Relaxed structures: Cmcm TaB(010) on P-6m2 WC(10-10)

4 cells of TaB(010) on 5 of WC(10-10), with [001] along [1-21-6]; the film is strained by +1.4% and −1.6% in the plane and +0.2% along its normal. The learned potential PET-MAD placed the film on the substrate, for up to three pairs of terminations. DFT then relaxed up to 6 Å on each side of the interface, with the rest of the substrate held and the rest of the film rigid, and the same atoms of each slab alone.

The interface (24 B, 25 C, 24 Ta and 25 W atoms), relaxed in r2SCAN+rVV10:
98
Lattice="-5.6658 2.9049 0 -2.8329 -5.8098 0 0 0 38.4" pbc="T T F"
W -5.668 -2.905 7.262
W -2.835 -2.905 7.262
W -5.668 0 7.262
W -2.835 0 7.262
W -0.002 0 7.262
C -4.253 -4.358 7.988
C -7.086 -1.453 7.988
C -4.253 -1.453 7.988
C -1.42 -1.453 7.988
C -4.253 1.452 7.988
W -2.834 -4.357 9.693
W -5.667 -1.452 9.693
W -2.834 -1.452 9.693
W -5.667 1.452 9.693
W -2.834 1.452 9.693
C -7.087 -2.905 10.549
C -4.254 -2.905 10.549
C -1.421 -2.905 10.549
C -4.254 0 10.549
C -1.421 0 10.549
W -5.666 -2.905 12.223
W -2.833 -2.905 12.223
W -5.666 0 12.223
W -2.833 0 12.223
W 0 0 12.223
C -4.249 -4.357 13.062
C -7.082 -1.452 13.062
C -4.249 -1.452 13.062
C -1.416 -1.452 13.062
C -4.249 1.452 13.062
W -5.663 -4.351 14.741
W -2.835 -4.363 14.741
W -5.667 -1.453 14.739
W -2.833 -1.452 14.741
W -5.663 1.454 14.74
C -7.082 -2.904 15.599
C -4.244 -2.89 15.576
C -1.435 -2.91 15.574
C -4.229 0.006 15.575
C -1.42 -0.014 15.576
W -5.666 0.001 17.2
W -2.836 -5.793 17.273
W -5.659 -2.92 17.273
W -2.85 -2.907 17.276
W -2.815 0.004 17.273
C -4.249 -4.358 17.893
C -6.986 -1.481 18.122
C -1.446 -1.541 18.107
C -4.213 -1.357 18.113
C -4.345 1.483 18.128
Ta -4.219 -4.349 19.918
Ta -7.063 -2.908 19.897
Ta -2.813 -1.458 19.883
Ta -5.63 0.002 19.851
B -2.108 -3.602 20.793
B -4.955 -2.184 20.8
B -0.66 -0.719 20.799
B -3.498 0.7 20.79
B -3.522 -2.885 21.737
B -6.347 -1.455 21.732
B -2.088 -0.018 21.729
B -4.93 1.456 21.733
Ta -2.797 -5.075 22.489
Ta -5.646 -3.638 22.49
Ta -1.388 -2.182 22.49
Ta -4.223 -0.721 22.49
Ta -3.515 -2.9 24.332
Ta -6.348 -1.449 24.332
Ta -2.095 -0.001 24.331
Ta -4.928 1.453 24.332
B -2.805 -5.082 25.06
B -5.638 -3.63 25.06
B -1.389 -2.177 25.06
B -4.222 -0.725 25.06
B -4.222 -4.355 26.112
B -7.055 -2.903 26.112
B -2.806 -1.45 26.112
B -5.639 0.002 26.112
Ta -2.097 -3.628 26.84
Ta -4.93 -2.176 26.84
Ta -0.68 -0.724 26.84
Ta -3.513 0.729 26.84
Ta -4.221 -4.357 28.642
Ta -7.054 -2.904 28.642
Ta -2.805 -1.452 28.642
Ta -5.638 0.001 28.642
B -2.098 -3.63 29.399
B -4.931 -2.178 29.399
B -0.682 -0.725 29.399
B -3.514 0.727 29.399
B -3.515 -2.905 30.381
B -6.348 -1.452 30.381
B -2.099 0 30.381
B -4.931 1.453 30.381
Ta -2.807 -5.082 31.138
Ta -5.639 -3.629 31.138
Ta -1.39 -2.177 31.138
Ta -4.223 -0.724 31.138

The strained slab of Cmcm TaB(010) alone (24 B and 24 Ta atoms), relaxed in r2SCAN+rVV10:
48
Lattice="-5.6658 2.9049 0 -2.8329 -5.8098 0 0 0 25.6" pbc="T T F"
Ta -4.218 -4.35 7.201
Ta -7.048 -2.901 7.201
Ta -2.798 -1.449 7.201
Ta -5.635 0.007 7.201
B -2.092 -3.626 7.953
B -4.925 -2.173 7.952
B -0.675 -0.721 7.953
B -3.508 0.731 7.952
B -3.508 -2.9 8.934
B -6.341 -1.447 8.933
B -2.092 0.005 8.933
B -4.925 1.458 8.934
Ta -2.8 -5.078 9.704
Ta -5.633 -3.626 9.704
Ta -1.384 -2.173 9.704
Ta -4.217 -0.721 9.703
Ta -3.508 -2.9 11.551
Ta -6.341 -1.447 11.551
Ta -2.092 0.005 11.551
Ta -4.925 1.458 11.551
B -2.8 -5.079 12.278
B -5.633 -3.626 12.278
B -1.384 -2.174 12.278
B -4.217 -0.721 12.278
B -4.217 -4.352 13.329
B -7.05 -2.899 13.329
B -2.801 -1.447 13.329
B -5.633 0.006 13.329
Ta -2.092 -3.625 14.057
Ta -4.925 -2.172 14.057
Ta -0.675 -0.72 14.057
Ta -3.508 0.733 14.057
Ta -4.216 -4.353 15.86
Ta -7.049 -2.901 15.86
Ta -2.8 -1.448 15.86
Ta -5.633 0.004 15.86
B -2.093 -3.627 16.617
B -4.926 -2.174 16.617
B -0.676 -0.722 16.617
B -3.509 0.731 16.617
B -3.51 -2.901 17.598
B -6.343 -1.448 17.598
B -2.094 0.004 17.598
B -4.926 1.456 17.598
Ta -2.802 -5.078 18.355
Ta -5.634 -3.626 18.355
Ta -1.385 -2.173 18.355
Ta -4.218 -0.721 18.355

The interface (24 B, 25 C, 24 Ta and 25 W atoms), relaxed in r2SCAN+rVV10:
98
Lattice="-5.6658 2.9049 0 -2.8329 -5.8098 0 0 0 38.4" pbc="T T F"
W -5.668 -2.905 7.398
W -2.835 -2.905 7.398
W -5.668 0 7.398
W -2.835 0 7.398
W -0.002 0 7.398
C -4.253 -4.358 8.124
C -7.086 -1.453 8.124
C -4.253 -1.453 8.124
C -1.42 -1.453 8.124
C -4.253 1.452 8.124
W -2.834 -4.357 9.829
W -5.667 -1.452 9.829
W -2.834 -1.452 9.829
W -5.667 1.452 9.829
W -2.834 1.452 9.829
C -7.087 -2.905 10.685
C -4.254 -2.905 10.685
C -1.421 -2.905 10.685
C -4.254 0 10.685
C -1.421 0 10.685
W -5.666 -2.905 12.359
W -2.833 -2.905 12.359
W -5.666 0 12.359
W -2.833 0 12.359
W 0 0 12.359
C -4.249 -4.357 13.198
C -7.082 -1.452 13.198
C -4.249 -1.452 13.198
C -1.416 -1.452 13.198
C -4.249 1.452 13.198
W -2.831 -4.352 14.869
W -2.836 -1.457 14.876
W -5.663 -1.448 14.876
W -5.667 1.447 14.869
W -2.833 1.452 14.875
C -7.053 -2.904 15.701
C -4.25 -2.915 15.705
C -1.416 -2.905 15.733
C -4.248 0.01 15.706
C -1.445 -0.001 15.7
W -5.665 2.905 17.295
W -5.658 -2.913 17.402
W -2.83 -2.903 17.406
W -5.668 -0.002 17.406
W -2.839 0.007 17.403
C -4.249 -1.453 17.978
C -4.163 -4.383 18.291
C -7.101 -1.551 18.302
C -1.397 -1.357 18.3
C -4.335 1.478 18.292
B -3.57 -3.634 19.595
B -6.37 -2.141 19.608
B -2.121 -0.765 19.608
B -4.924 0.728 19.595
Ta -8.493 -2.905 19.977
Ta -5.662 -4.358 20.074
Ta -4.245 -1.453 20.053
Ta -7.079 -0.001 20.076
Ta -3.539 -3.631 21.944
Ta -6.369 -2.181 21.948
Ta -2.122 -0.725 21.947
Ta -4.953 0.725 21.944
B -5.662 -4.358 22.647
B -7.078 0 22.642
B -8.495 -2.905 22.667
B -4.245 -1.453 22.66
B -4.239 -5.081 23.742
B -2.832 -2.179 23.746
B -5.659 -0.727 23.747
B -4.251 2.175 23.742
Ta -4.957 -2.905 24.472
Ta -7.785 -1.456 24.473
Ta -3.533 -0.001 24.472
Ta -6.371 1.455 24.473
Ta -4.245 -5.084 26.28
Ta -7.078 -3.632 26.28
Ta -2.829 -2.179 26.28
Ta -5.662 -0.727 26.28
B -4.953 -2.906 26.994
B -7.786 -1.453 26.994
B -3.537 -0.001 26.994
B -6.37 1.451 26.994
B -3.537 -3.632 28.089
B -6.37 -2.18 28.089
B -2.121 -0.727 28.089
B -4.953 0.725 28.089
Ta -5.66 -4.359 28.763
Ta -8.493 -2.906 28.763
Ta -4.244 -1.454 28.763
Ta -7.077 -0.001 28.763
Ta -3.534 -3.633 30.668
Ta -6.367 -2.18 30.668
Ta -2.118 -0.728 30.668
Ta -4.951 0.725 30.668
B -5.659 -4.359 31.041
B -8.492 -2.907 31.041
B -4.243 -1.454 31.041
B -7.075 -0.002 31.041

The strained slab of Cmcm TaB(010) alone (24 B and 24 Ta atoms), relaxed in r2SCAN+rVV10:
48
Lattice="-5.6658 2.9049 0 -2.8329 -5.8098 0 0 0 25.6" pbc="T T F"
B -3.534 -3.632 7.05
B -6.367 -2.18 7.05
B -2.118 -0.727 7.05
B -4.951 0.725 7.05
Ta -5.659 -4.359 7.479
Ta -8.492 -2.906 7.479
Ta -4.243 -1.454 7.479
Ta -7.076 -0.001 7.479
Ta -3.535 -3.632 9.395
Ta -6.367 -2.18 9.395
Ta -2.118 -0.727 9.395
Ta -4.951 0.725 9.395
B -5.659 -4.359 10.053
B -8.492 -2.906 10.053
B -4.243 -1.454 10.053
B -7.076 -0.001 10.053
B -4.243 -5.085 11.178
B -7.076 -3.632 11.178
B -2.826 -2.18 11.178
B -5.659 -0.727 11.178
Ta -4.951 -2.906 11.9
Ta -7.784 -1.454 11.9
Ta -3.534 -0.001 11.9
Ta -6.367 1.451 11.9
Ta -4.243 -5.085 13.708
Ta -7.076 -3.632 13.708
Ta -2.826 -2.18 13.708
Ta -5.659 -0.727 13.708
B -4.951 -2.906 14.422
B -7.784 -1.454 14.422
B -3.534 -0.001 14.422
B -6.367 1.451 14.422
B -3.534 -3.633 15.517
B -6.367 -2.18 15.517
B -2.118 -0.728 15.517
B -4.951 0.725 15.517
Ta -5.658 -4.359 16.191
Ta -8.491 -2.907 16.191
Ta -4.241 -1.454 16.191
Ta -7.074 -0.002 16.191
Ta -3.532 -3.633 18.096
Ta -6.364 -2.181 18.096
Ta -2.115 -0.728 18.096
Ta -4.948 0.724 18.096
B -5.656 -4.359 18.469
B -8.489 -2.907 18.469
B -4.24 -1.455 18.469
B -7.073 -0.002 18.469
